Relaxed point defects in NaGeSiN3 (Cm)

Each is one defect in a periodic cell, named by the atoms that it adds and removes. Nearby atoms may have rearranged, and its site needn't be the most stable one. Unless it was free, the lattice is the bulk crystal's, which may come from another functional.

Na in place of one N atom (Ge12N35Na13Si12, charge -2), loosely relaxed in r2SCAN:
72
Lattice="0 -9.6572 0 8.4464 -4.8286 0.0087 -0.0419 0 9.9968" pbc="T T T"
Na 0.94 -9.663 0.009
N 4.002 -9.65 0.098
N 1.161 -4.823 0.104
N 5.027 -12.292 0.516
N 7.81 -11.819 0.524
N 7.803 -7.501 0.516
N 2.252 -7.363 0.487
N 5.036 -7.013 0.512
N 2.226 -2.25 0.505
Na 6.818 -4.834 2.035
Ge 7.604 -11.259 2.34
Ge 7.618 -8.055 2.336
Ge 4.768 -6.546 2.336
Na 1.98 -4.859 2.309
Ge 4.749 -3.111 2.335
Na 4.524 -9.659 2.395
Ge 1.781 -8.204 2.414
N 6.781 -9.656 2.52
N 4.234 -4.83 2.54
Ge 1.704 -1.457 2.478
N 6.478 -12.54 3.146
N 3.559 -11.631 3.127
N 3.581 -7.683 3.129
N 6.498 -6.771 3.137
N 0.79 -6.629 3.167
N 0.807 -3.112 3.165
Na 8.323 -14.389 3.473
Si 3.655 -11.276 4.811
Si 3.661 -8.048 4.811
Si 6.494 -12.851 4.865
Si 6.51 -6.465 4.855
Si 0.873 -6.424 4.868
Si 0.874 -3.268 4.867
Na 6.44 -9.659 4.98
Na 3.624 -4.835 4.973
N 3.976 -9.663 5.223
N 6.807 -4.829 5.201
Na 1.287 -9.676 5.297
N 1.138 -4.846 5.362
N 4.953 -12.311 5.496
N 7.776 -11.841 5.53
N 7.78 -7.488 5.524
N 4.963 -7.006 5.487
N 2.168 -7.441 5.561
N 2.169 -2.241 5.566
Ge 7.592 -11.288 7.313
Ge 7.595 -8.028 7.312
Ge 4.768 -6.481 7.287
Ge 4.764 -3.176 7.297
Ge 1.973 -7.981 7.36
Ge 1.971 -1.683 7.361
Na 4.634 -9.659 7.514
Na 7.482 -4.824 7.506
N 1.327 -9.659 7.606
N 6.891 -9.658 7.568
Na 1.835 -4.828 7.57
N 4.1 -4.83 7.55
N 6.399 -12.464 8.1
N 3.618 -11.648 8.134
N 3.626 -7.67 8.123
N 0.757 -6.828 8.144
N 6.401 -6.849 8.094
N 0.76 -2.835 8.145
Si 6.507 -12.825 9.788
Si 3.667 -8.004 9.846
Si 6.51 -6.486 9.782
Si 3.655 -11.297 9.857
Si 0.892 -6.462 9.852
N 6.787 -4.827 9.904
Si 0.891 -3.183 9.857
Na 6.466 -9.657 10
Na 3.674 -4.839 9.983

Na in place of one N atom (Ge12N35Na13Si12, charge -4), loosely relaxed in r2SCAN:
72
Lattice="0 -9.6572 0 8.4464 -4.8286 0.0087 -0.0419 0 9.9968" pbc="T T T"
Na 0.878 -9.561 0.037
N 6.898 -4.713 0.044
N 4.959 -12.201 0.066
N 1.168 -4.751 0.128
N 3.992 -9.573 0.218
N 4.923 -6.758 0.248
N 7.732 -11.701 0.532
N 2.062 -7.456 0.486
N 2.143 -2.094 0.484
N 7.752 -7.422 0.56
Na 5.23 -11.114 1.868
Ge 1.894 -1.632 2.335
Ge 7.637 -11.306 2.409
Ge 2.061 -8.074 2.447
Ge 7.505 -7.94 2.383
Na 1.796 -4.865 2.383
Na 7.282 -4.774 2.352
Ge 4.455 -3.884 2.422
N 1.066 -9.696 2.472
N 6.828 -9.635 2.568
Na 4.316 -9.426 2.749
Ge 4.452 -6.967 2.768
N 0.776 -2.936 3.114
N 6.441 -12.478 3.187
N 3.513 -11.66 3.178
N 0.822 -6.75 3.173
N 6.469 -6.702 3.231
N 3.804 -5.292 3.317
Si 6.489 -12.808 4.847
Si 3.649 -11.254 4.848
Si 0.846 -3.174 4.834
Na 0.828 -9.529 4.908
Si 3.726 -7.934 4.875
Si 0.886 -6.384 4.86
Si 6.494 -6.372 4.907
Na 6.445 -9.567 4.995
N 3.945 -9.627 5.199
N 1.097 -4.769 5.273
N 6.804 -4.754 5.253
Na 3.536 -4.795 5.369
N 4.934 -12.265 5.54
N 7.778 -11.75 5.508
N 7.794 -7.418 5.539
N 2.087 -2.122 5.51
N 2.157 -7.367 5.587
N 5.03 -7.001 5.725
Ge 7.583 -11.215 7.279
Ge 7.57 -7.938 7.314
Ge 1.862 -1.549 7.273
Na 4.623 -9.529 7.435
Ge 1.915 -7.92 7.352
Ge 4.753 -3.066 7.371
Ge 4.772 -6.417 7.479
Na 7.437 -4.765 7.494
N 1.199 -9.563 7.55
N 6.874 -9.581 7.568
Na 1.791 -4.75 7.565
N 4.071 -4.731 7.628
N 6.476 -12.465 8.014
N 3.512 -11.463 8.016
N 0.734 -6.71 8.145
N 6.485 -6.715 8.131
N 0.752 -2.774 8.147
N 3.541 -7.647 8.164
Si 3.639 -11.185 9.732
Si 6.455 -12.76 9.751
Si 6.445 -6.341 9.842
Si 3.648 -7.891 9.923
Si 0.816 -6.399 9.86
Na 3.704 -4.722 9.941
Si 0.817 -3.116 9.859
Na 6.446 -9.509 9.953

Na in place of one N atom (Ge12N35Na13Si12, charge +1, atomic moments summing to 0.7 μB), loosely relaxed in r2SCAN:
72
Lattice="0 -9.6572 0 8.4464 -4.8286 0.0087 -0.0419 0 9.9968" pbc="T T T"
N 3.98 -9.656 0.135
N 1.177 -4.828 0.117
N 6.873 -4.828 0.134
N 4.997 -12.309 0.512
N 7.814 -11.832 0.528
N 7.813 -7.481 0.528
N 2.197 -7.422 0.463
N 4.997 -7.003 0.511
N 2.198 -2.233 0.468
Ge 1.922 -7.959 2.241
Ge 1.915 -1.688 2.245
Ge 7.572 -11.283 2.317
Ge 7.57 -8.039 2.316
Ge 4.777 -6.468 2.303
Ge 4.778 -3.183 2.303
Na 4.602 -9.649 2.429
Na 1.874 -4.825 2.4
Na 7.553 -4.836 2.405
N 6.843 -9.661 2.558
N 4.107 -4.825 2.555
N 6.434 -12.531 3.115
N 3.582 -11.668 3.126
N 3.582 -7.635 3.131
N 6.426 -6.799 3.118
N 0.775 -6.725 3.123
N 0.774 -2.932 3.123
Na 1.792 -9.64 4.24
Si 6.479 -12.853 4.819
Si 3.724 -11.306 4.825
Si 3.725 -8.002 4.826
Si 6.473 -6.467 4.818
Si 0.873 -6.444 4.837
Si 0.874 -3.213 4.837
Na 6.472 -9.661 4.974
Na 3.701 -4.83 4.967
N 3.978 -9.654 5.078
N 6.655 -4.831 5.144
N 1.18 -4.828 5.203
N 4.968 -12.296 5.524
N 7.788 -11.879 5.516
N 2.119 -7.557 5.487
N 7.789 -7.432 5.516
N 4.968 -7.019 5.53
N 2.116 -2.092 5.488
Na 0.254 -9.736 5.714
Ge 7.567 -11.303 7.304
Ge 1.954 -8.002 7.33
Ge 7.569 -8.009 7.306
Ge 4.769 -6.471 7.325
Ge 4.771 -3.184 7.322
Ge 1.961 -1.653 7.338
Na 4.633 -9.652 7.415
N 6.886 -9.655 7.521
Na 1.825 -4.826 7.483
N 4.09 -4.827 7.569
N 1.289 -9.656 7.659
Na 7.374 -4.821 7.733
N 6.397 -12.479 8.146
N 3.603 -11.636 8.114
N 3.599 -7.677 8.112
N 0.758 -6.812 8.108
N 6.397 -6.832 8.145
N 0.762 -2.844 8.11
Si 3.685 -11.287 9.822
Si 3.684 -8.026 9.818
Si 0.845 -6.442 9.808
Si 0.847 -3.213 9.81
Si 6.496 -12.849 9.851
Si 6.497 -6.463 9.851
Na 0.926 -9.657 9.968
Na 6.445 -9.664 9.959
Na 3.627 -4.829 9.983

Na in place of one N atom (Ge12N35Na13Si12, charge +3, atomic moments summing to 0.6 μB), loosely relaxed in r2SCAN:
72
Lattice="0 -9.6572 0 8.4464 -4.8286 0.0087 -0.0419 0 9.9968" pbc="T T T"
Na 6.484 -9.744 0.025
N 1.12 -4.88 0.122
N 3.981 -9.676 0.172
N 4.993 -7.043 0.397
N 6.573 -4.957 0.419
N 4.979 -12.279 0.537
N 2.162 -7.52 0.487
N 7.792 -7.521 0.472
N 2.157 -2.244 0.512
N 7.811 -11.958 0.57
Ge 5.323 -5.877 1.796
Ge 7.605 -11.32 2.335
Ge 1.964 -8.087 2.273
Ge 7.557 -8.033 2.28
Na 1.738 -4.769 2.317
Ge 4.773 -3.055 2.334
Ge 1.957 -1.721 2.301
N 4.096 -4.747 2.448
Na 4.623 -9.471 2.51
N 1.333 -9.719 2.585
N 6.904 -9.683 2.563
Na 7.622 -4.747 2.663
N 6.327 -6.828 3.044
N 0.827 -6.852 3.147
N 0.742 -2.857 3.113
N 6.412 -12.49 3.166
N 3.588 -11.596 3.164
Na 3.218 -6.184 3.778
Si 6.462 -6.493 4.767
Si 0.841 -3.254 4.805
Si 6.482 -12.892 4.856
Si 3.678 -11.353 4.872
Si 0.814 -6.511 4.867
Na 6.507 -9.767 4.974
Na 0.864 -9.73 4.995
N 1.22 -4.887 5.097
N 6.774 -4.876 5.069
N 4.069 -9.734 5.187
Si 3.685 -8.179 5.277
Na 3.619 -4.536 5.279
N 7.71 -7.575 5.448
N 2.115 -7.561 5.546
N 4.878 -6.967 5.481
N 2.131 -2.226 5.515
N 4.964 -12.338 5.574
N 7.761 -11.896 5.567
Ge 7.558 -8.079 7.265
Na 7.466 -4.851 7.285
Ge 1.926 -1.712 7.328
Ge 7.536 -11.365 7.371
Ge 1.876 -8.078 7.398
Ge 4.725 -6.455 7.351
Ge 4.763 -3.203 7.395
Na 1.748 -4.894 7.464
N 1.233 -9.729 7.594
Na 4.654 -9.741 7.581
N 6.877 -9.71 7.6
N 4.026 -4.835 7.599
N 6.43 -6.783 8.028
N 3.583 -7.744 8.082
N 0.733 -6.861 8.15
N 0.741 -2.907 8.093
N 6.424 -12.639 8.205
N 3.567 -11.673 8.155
Si 6.499 -6.579 9.72
Si 3.657 -8.067 9.822
Si 0.821 -6.506 9.846
Si 0.827 -3.259 9.794
Si 6.439 -12.911 9.924
Si 3.643 -11.292 9.851
Na 3.481 -4.742 9.917
Na 0.83 -9.726 9.996

Na in place of one N atom (Ge12N35Na13Si12, charge -1, atomic moments summing to 0.4 μB), loosely relaxed in r2SCAN:
72
Lattice="0 -9.6572 0 8.4464 -4.8286 0.0087 -0.0419 0 9.9968" pbc="T T T"
N 3.982 -9.629 0.108
N 1.158 -4.796 0.109
N 2.275 -7.295 0.437
N 5.002 -12.285 0.53
N 7.82 -11.832 0.517
N 7.781 -7.489 0.543
N 5.022 -7.002 0.502
N 2.155 -2.149 0.566
Na 7.247 -4.966 2.124
Ge 1.969 -8.083 2.191
Ge 7.587 -11.275 2.323
Ge 7.597 -8.082 2.347
Ge 4.802 -6.504 2.32
Na 1.949 -4.879 2.328
Ge 4.752 -3.147 2.334
Na 4.517 -9.679 2.423
N 6.773 -9.683 2.521
Ge 1.642 -1.477 2.511
N 4.182 -4.836 2.556
N 6.472 -12.577 3.126
N 3.542 -11.664 3.13
N 3.621 -7.644 3.119
N 6.462 -6.825 3.142
N 0.785 -6.713 3.138
N 0.793 -3.137 3.164
Na 0.136 -8.926 3.674
Si 3.653 -11.304 4.808
Si 3.673 -8.052 4.797
Si 6.525 -6.467 4.838
Si 0.868 -6.438 4.844
Si 6.464 -12.864 4.859
Si 0.873 -3.295 4.868
Na 6.43 -9.657 4.975
Na 3.626 -4.826 4.967
N 3.961 -9.677 5.171
N 6.863 -4.835 5.167
Na 1.11 -9.886 5.35
N 1.164 -4.877 5.339
N 4.945 -12.328 5.514
N 7.758 -11.842 5.505
N 2.108 -7.55 5.486
N 7.788 -7.496 5.53
N 4.959 -6.998 5.484
N 2.167 -2.266 5.575
Ge 7.577 -11.295 7.299
Ge 1.954 -8.009 7.32
Ge 7.582 -8.028 7.321
Ge 4.77 -6.482 7.282
Ge 4.753 -3.183 7.326
Ge 1.966 -1.703 7.381
Na 4.613 -9.687 7.482
Na 7.456 -4.824 7.518
N 1.312 -9.678 7.611
N 6.878 -9.663 7.558
Na 1.83 -4.813 7.564
N 4.095 -4.838 7.564
N 6.394 -12.472 8.115
N 3.613 -7.684 8.082
N 0.758 -6.825 8.114
N 6.397 -6.84 8.106
N 3.594 -11.67 8.177
N 0.743 -2.832 8.166
Si 6.488 -12.832 9.813
Si 3.69 -7.993 9.8
Si 6.495 -6.474 9.799
Si 0.869 -6.423 9.814
Si 3.631 -11.278 9.894
Si 0.863 -3.154 9.881
Na 0.89 -9.661 9.961
Na 6.443 -9.657 9.992
Na 3.669 -4.851 9.99
N 6.775 -4.824 9.983

Na in place of one N atom (Ge12N35Na13Si12, charge -3, atomic moments summing to 0.5 μB), loosely relaxed in r2SCAN:
72
Lattice="0 -9.6572 0 8.4464 -4.8286 0.0087 -0.0419 0 9.9968" pbc="T T T"
N 4.041 -9.671 0.03
N 1.123 -4.882 0.082
N 2.268 -2.357 0.323
N 2.242 -7.434 0.447
N 5.041 -12.301 0.524
N 7.816 -11.874 0.543
N 7.797 -7.531 0.504
N 5.009 -7.021 0.497
Ge 1.957 -8.297 2.236
Na 7.303 -4.9 2.151
Ge 7.591 -11.237 2.34
Ge 7.638 -8.049 2.346
Ge 4.792 -6.507 2.317
Na 1.945 -4.795 2.284
Ge 4.738 -3.12 2.34
Na 4.484 -9.706 2.356
N 6.751 -9.644 2.477
N 4.183 -4.83 2.536
Ge 1.474 -1.029 2.665
N 6.468 -12.549 3.144
N 3.631 -7.662 3.115
N 6.462 -6.79 3.126
N 3.59 -11.646 3.156
N 0.767 -6.589 3.167
N 0.788 -3.102 3.182
Na 0.083 -8.703 3.914
Si 3.638 -11.281 4.796
Si 3.658 -8.041 4.789
Si 6.51 -6.432 4.822
Si 6.406 -12.831 4.868
Na 6.409 -9.644 4.942
Si 0.853 -6.362 4.854
Si 0.86 -3.255 4.854
Na 3.6 -4.774 4.951
N 3.949 -9.654 5.217
N 6.766 -4.8 5.207
Na 1.229 -9.888 5.349
N 1.127 -4.826 5.414
N 4.931 -12.292 5.534
N 7.746 -11.84 5.509
N 2.098 -7.504 5.499
N 7.762 -7.461 5.526
N 4.949 -6.989 5.478
N 2.183 -2.288 5.592
Ge 7.575 -11.315 7.305
Ge 1.952 -8.029 7.32
Ge 7.57 -8.044 7.293
Ge 4.766 -6.48 7.276
Ge 4.781 -3.194 7.311
Ge 1.992 -1.754 7.391
N 6.872 -9.682 7.548
Na 4.626 -9.65 7.485
Na 7.486 -4.855 7.511
N 1.334 -9.713 7.612
Na 1.832 -4.864 7.595
N 4.095 -4.837 7.566
N 6.422 -12.516 8.121
N 3.677 -11.626 8.091
N 3.6 -7.666 8.084
N 0.744 -6.874 8.124
N 6.388 -6.86 8.102
N 0.73 -2.888 8.118
Si 6.504 -12.869 9.826
Si 3.66 -11.332 9.833
Si 3.684 -8.037 9.799
Si 0.869 -6.513 9.84
Si 6.5 -6.51 9.803
Si 0.896 -3.225 9.838
Na 0.958 -9.85 9.985
Na 6.473 -9.683 9.996
N 6.774 -4.863 9.994
Na 3.641 -4.79 9.999

Na in place of one Ge atom (Ge11N36Na13Si12, charge -3), relaxed in r2SCAN:
72
Lattice="0 -9.6572 0 8.4464 -4.8286 0.0087 -0.0419 0 9.9968" pbc="T T T"
Na 6.458 -9.62 0.021
Na 3.692 -4.904 0.017
N 3.988 -9.659 0.065
N 1.155 -4.822 0.073
N 6.826 -4.805 0.125
Na 0.976 -9.602 0.169
N 2.202 -7.403 0.311
N 4.97 -12.305 0.538
N 7.78 -11.796 0.542
N 7.807 -7.478 0.54
N 5.014 -7.015 0.509
N 2.185 -2.246 0.535
Na 1.937 -5 2.291
Ge 4.758 -3.18 2.344
Ge 7.548 -11.219 2.371
Na 4.418 -9.676 2.395
Na 1.87 -8.02 2.357
Ge 7.579 -8.044 2.35
Ge 4.817 -6.535 2.352
Na 7.403 -4.743 2.43
Ge 1.845 -1.764 2.384
N 6.694 -9.613 2.466
N 1.065 -9.918 2.63
N 4.161 -4.853 2.554
N 6.523 -6.734 3.141
N 0.814 -3.179 3.147
N 6.377 -12.463 3.175
N 3.792 -7.697 3.202
N 0.635 -6.537 3.237
N 3.554 -2.048 3.169
Si 3.653 -11.282 4.849
Si 3.71 -8.022 4.818
Si 6.531 -6.426 4.844
Si 6.481 -12.843 4.868
Na 0.882 -9.599 4.918
Na 6.401 -9.626 4.945
Si 0.819 -6.395 4.873
Si 0.871 -3.277 4.878
Na 3.624 -4.897 4.973
N 3.956 -9.67 5.206
N 6.791 -4.803 5.211
N 1.159 -4.829 5.423
N 4.921 -12.329 5.539
N 2.137 -7.467 5.502
N 7.778 -7.486 5.521
N 5.008 -6.998 5.546
N 2.114 -2.172 5.52
N 7.716 -11.805 5.569
Ge 7.532 -11.271 7.335
Ge 1.945 -7.972 7.308
Ge 7.567 -7.999 7.321
Ge 4.79 -6.481 7.318
Ge 4.734 -3.19 7.336
Ge 1.917 -1.627 7.313
Na 4.592 -9.694 7.491
Na 7.466 -4.772 7.519
N 1.275 -9.631 7.593
N 6.847 -9.624 7.601
Na 1.831 -4.82 7.607
N 4.093 -4.844 7.611
N 3.542 -11.676 8.142
N 3.635 -7.705 8.063
N 0.712 -6.807 8.099
N 6.431 -6.777 8.144
N 0.746 -2.814 8.135
N 6.357 -12.464 8.164
Si 3.639 -11.293 9.85
Si 3.633 -8.005 9.807
Si 0.865 -6.476 9.817
Si 0.846 -3.194 9.837
Si 6.481 -12.828 9.867
Si 6.503 -6.444 9.857

Na in place of one Ge atom (Ge11N36Na13Si12, charge -2, atomic moments summing to 0.7 μB), loosely relaxed in r2SCAN:
72
Lattice="0 -9.6572 0 8.4464 -4.8286 0.0087 -0.0419 0 9.9968" pbc="T T T"
Na 0.924 -9.629 0.046
Na 6.469 -9.626 0.012
Na 3.692 -4.888 0.013
N 3.985 -9.657 0.099
N 1.167 -4.825 0.1
N 6.831 -4.799 0.134
N 2.165 -7.462 0.326
N 4.967 -12.308 0.534
N 7.774 -11.791 0.541
N 7.809 -7.459 0.538
N 5.001 -7.005 0.516
N 2.182 -2.225 0.518
Ge 7.559 -8.025 2.334
Na 1.907 -5.025 2.341
Ge 4.775 -3.188 2.337
Ge 1.938 -1.871 2.344
Ge 7.565 -11.229 2.369
Na 4.523 -9.665 2.407
Na 1.857 -8.125 2.36
Ge 4.791 -6.528 2.355
Na 7.371 -4.718 2.428
N 6.745 -9.613 2.488
N 4.137 -4.842 2.568
N 1.031 -10.03 2.705
N 6.512 -6.719 3.131
N 0.795 -3.094 3.146
N 6.375 -12.45 3.173
N 3.587 -11.669 3.157
N 3.773 -7.714 3.194
N 0.647 -6.625 3.231
Si 3.71 -8.013 4.823
Si 6.525 -6.417 4.841
Si 6.484 -12.832 4.867
Si 3.664 -11.271 4.861
Si 0.822 -6.407 4.866
Si 0.869 -3.252 4.889
Na 0.865 -9.597 5.018
Na 6.421 -9.618 4.957
Na 3.627 -4.891 4.989
N 3.957 -9.661 5.203
N 6.806 -4.794 5.189
N 1.165 -4.821 5.358
N 4.921 -12.326 5.535
N 2.138 -7.465 5.508
N 7.779 -7.469 5.523
N 5.005 -6.987 5.544
N 2.118 -2.159 5.516
N 7.718 -11.796 5.57
Ge 7.533 -11.265 7.338
Ge 1.943 -7.963 7.316
Ge 7.562 -7.99 7.324
Ge 4.781 -6.477 7.321
Ge 4.735 -3.188 7.334
Ge 1.919 -1.622 7.316
Na 4.598 -9.678 7.485
Na 7.45 -4.769 7.504
N 1.265 -9.627 7.576
N 6.851 -9.616 7.601
Na 1.825 -4.82 7.573
N 4.087 -4.837 7.609
N 3.547 -11.661 8.137
N 3.628 -7.699 8.078
N 0.716 -6.794 8.104
N 6.424 -6.77 8.144
N 0.751 -2.817 8.135
N 6.358 -12.461 8.161
Si 3.66 -11.284 9.837
Si 3.623 -8.005 9.818
Si 0.862 -6.481 9.825
Si 0.836 -3.208 9.829
Si 6.48 -12.824 9.861
Si 6.489 -6.434 9.853

Si in place of one N atom (Ge12N35Na12Si13, charge +1), loosely relaxed in r2SCAN:
72
Lattice="0 -9.6572 0 8.4464 -4.8286 0.0087 -0.0419 0 9.9968" pbc="T T T"
N 3.997 -9.658 0.144
N 1.224 -4.829 0.112
N 6.914 -4.829 0.154
N 5.021 -12.315 0.507
N 7.815 -11.806 0.545
N 2.181 -7.47 0.519
N 7.815 -7.508 0.546
N 5.02 -7 0.509
N 2.184 -2.192 0.52
Ge 7.587 -11.254 2.337
Ge 7.584 -8.063 2.337
Ge 4.881 -6.425 2.286
Na 1.947 -4.826 2.347
Ge 4.882 -3.228 2.285
Na 4.545 -9.651 2.433
Ge 2.004 -7.846 2.354
Ge 2 -1.807 2.352
N 4.157 -4.826 2.512
Na 7.657 -4.831 2.46
N 6.788 -9.659 2.59
N 6.505 -12.556 3.139
N 3.667 -7.487 3.139
N 6.5 -6.763 3.141
N 0.799 -6.623 3.123
N 0.799 -3.035 3.122
N 3.664 -2.167 3.135
Si 1.731 -9.654 3.788
N 3.388 -9.657 4.701
Si 3.641 -11.392 4.787
Si 3.641 -7.921 4.788
Si 6.453 -12.845 4.851
Si 6.452 -6.471 4.851
Si 0.837 -6.43 4.854
Si 0.838 -3.225 4.852
Na 6.594 -9.657 5.003
Na 3.64 -4.83 4.966
N 6.389 -4.829 5.235
N 0.956 -4.827 5.282
N 5.03 -12.055 5.576
N 7.82 -11.978 5.554
N 2.203 -7.312 5.558
N 5.03 -7.261 5.579
N 7.82 -7.336 5.553
N 2.202 -2.342 5.559
Na 0.121 -9.667 5.687
Ge 7.578 -11.308 7.313
Ge 1.959 -7.976 7.316
Ge 7.581 -8.005 7.312
Ge 4.775 -6.494 7.318
Ge 4.777 -3.164 7.315
Ge 1.961 -1.68 7.319
Na 4.61 -9.654 7.406
N 6.875 -9.656 7.497
Na 1.823 -4.826 7.472
N 4.095 -4.829 7.489
N 1.321 -9.656 7.584
Na 7.396 -4.826 7.734
N 3.594 -11.647 8.144
N 3.592 -7.668 8.146
N 0.756 -6.83 8.143
N 0.758 -2.828 8.143
N 6.405 -12.486 8.152
N 6.404 -6.829 8.151
Si 3.692 -11.289 9.846
Si 3.691 -8.028 9.846
Si 0.857 -6.446 9.834
Si 0.858 -3.212 9.834
Si 6.523 -12.847 9.851
Na 0.986 -9.662 9.934
Si 6.522 -6.469 9.852
Na 3.668 -4.83 9.94
Na 6.433 -9.663 9.958

Si in place of one N atom (Ge12N35Na12Si13, charge +3), loosely relaxed in r2SCAN:
72
Lattice="0 -9.6572 0 8.4464 -4.8286 0.0087 -0.0419 0 9.9968" pbc="T T T"
N 3.944 -9.67 0.142
N 1.197 -4.837 0.133
N 6.868 -4.838 0.163
N 4.984 -12.322 0.5
N 7.775 -11.812 0.54
N 2.129 -7.495 0.535
N 7.781 -7.513 0.535
N 4.987 -7.024 0.501
N 2.141 -2.191 0.525
Ge 7.53 -11.257 2.319
Na 4.635 -9.666 2.345
Ge 7.535 -8.061 2.317
Ge 4.87 -6.428 2.263
Ge 4.876 -3.264 2.266
Ge 1.989 -1.952 2.348
Ge 1.956 -7.683 2.363
Na 1.894 -4.806 2.388
Na 7.589 -4.843 2.429
N 4.113 -4.846 2.493
N 6.791 -9.658 2.622
N 6.477 -12.564 3.133
N 3.634 -7.493 3.132
N 6.463 -6.774 3.137
N 0.73 -6.602 3.148
N 0.729 -3.011 3.142
N 3.652 -2.204 3.138
Si 2.125 -9.658 3.589
N 3.533 -9.659 4.663
Si 6.464 -12.845 4.848
Si 3.657 -11.435 4.795
Si 3.648 -7.885 4.803
Si 6.464 -6.473 4.848
Si 0.816 -6.401 4.875
Si 0.81 -3.234 4.864
Na 6.515 -9.654 5.006
Na 3.685 -4.832 4.964
N 6.56 -4.83 5.209
N 1.132 -4.816 5.279
N 7.775 -11.893 5.539
Na 0.334 -9.608 5.511
N 2.093 -7.485 5.495
N 7.768 -7.423 5.538
N 2.082 -2.138 5.475
N 4.986 -12.159 5.574
N 4.983 -7.16 5.571
Ge 7.54 -11.305 7.325
Ge 1.911 -7.993 7.341
Ge 7.543 -8.018 7.319
Ge 4.749 -6.485 7.344
Ge 4.749 -3.182 7.343
Ge 1.909 -1.661 7.334
Na 4.588 -9.659 7.457
N 6.839 -9.661 7.504
Na 1.808 -4.832 7.525
N 4.064 -4.834 7.493
N 1.256 -9.656 7.578
Na 7.364 -4.835 7.627
N 6.38 -12.499 8.146
N 3.551 -11.651 8.13
N 3.552 -7.673 8.14
N 0.727 -6.822 8.14
N 6.378 -6.831 8.145
N 0.732 -2.844 8.132
Si 6.49 -12.862 9.839
Si 3.66 -11.299 9.836
Si 3.658 -8.042 9.841
Si 6.491 -6.47 9.839
Si 0.806 -6.444 9.83
Si 0.813 -3.228 9.825
Na 0.895 -9.675 9.897
Na 6.414 -9.663 9.93
Na 3.641 -4.846 9.94

Si in place of one N atom (Ge12N35Na12Si13, charge +5), loosely relaxed in r2SCAN:
72
Lattice="0 -9.6572 0 8.4464 -4.8286 0.0087 -0.0419 0 9.9968" pbc="T T T"
N 4 -9.685 0.067
N 1.22 -4.853 0.076
N 6.905 -4.875 0.163
N 4.969 -12.384 0.419
N 7.758 -11.817 0.453
N 2.115 -7.576 0.469
N 7.766 -7.546 0.498
N 4.946 -7.003 0.512
N 2.134 -2.133 0.471
Ge 7.554 -11.314 2.244
Ge 4.752 -3.236 2.203
Na 4.739 -9.636 2.288
Ge 1.948 -8.095 2.271
Ge 7.557 -8.015 2.291
Ge 4.76 -6.432 2.275
Ge 1.954 -1.567 2.257
Na 1.784 -4.826 2.408
Na 7.574 -4.846 2.527
N 6.97 -9.669 2.642
N 4.025 -4.828 2.558
N 6.371 -12.514 3.013
N 3.613 -11.603 3.019
N 3.591 -7.697 3.061
N 0.75 -6.917 3.064
N 6.381 -6.824 3.094
N 0.762 -2.737 3.08
Si 6.419 -12.829 4.687
Si 3.749 -11.387 4.689
Si 3.741 -7.932 4.723
Si 0.777 -6.426 4.725
Si 6.493 -6.442 4.777
Si 0.797 -3.183 4.753
Na 3.707 -4.835 4.926
Na 6.515 -9.611 4.952
N 6.673 -4.801 5.041
N 3.718 -9.661 5.083
N 1.215 -4.813 5.054
N 7.681 -11.742 5.413
N 2.029 -7.725 5.429
N 2.065 -1.949 5.415
N 4.933 -12.293 5.469
Si 2.062 -9.703 5.511
N 7.753 -7.466 5.497
N 4.957 -7.04 5.5
Na 8.147 -13.668 6.329
N 1.543 -9.682 7.151
Ge 7.483 -11.27 7.263
Ge 7.498 -8.02 7.279
Ge 4.779 -6.447 7.3
Ge 4.798 -3.26 7.273
Ge 2.011 -7.833 7.39
Ge 1.991 -1.853 7.38
Na 4.603 -9.655 7.507
N 6.829 -9.654 7.537
Na 1.731 -4.833 7.468
N 4.001 -4.847 7.453
N 6.476 -12.658 8.029
Na 7.661 -5.133 8
N 3.632 -11.693 8.087
N 3.616 -7.65 8.13
N 0.684 -6.856 8.088
N 6.35 -6.862 8.15
N 0.682 -2.814 8.13
Si 6.495 -12.914 9.796
Si 3.686 -11.315 9.803
Si 3.675 -8.052 9.837
Si 0.815 -6.466 9.82
Si 0.818 -3.235 9.845
Na 6.47 -9.668 9.93
Si 6.453 -6.503 9.871
Na 3.613 -4.866 9.913
Na 0.931 -9.673 9.98
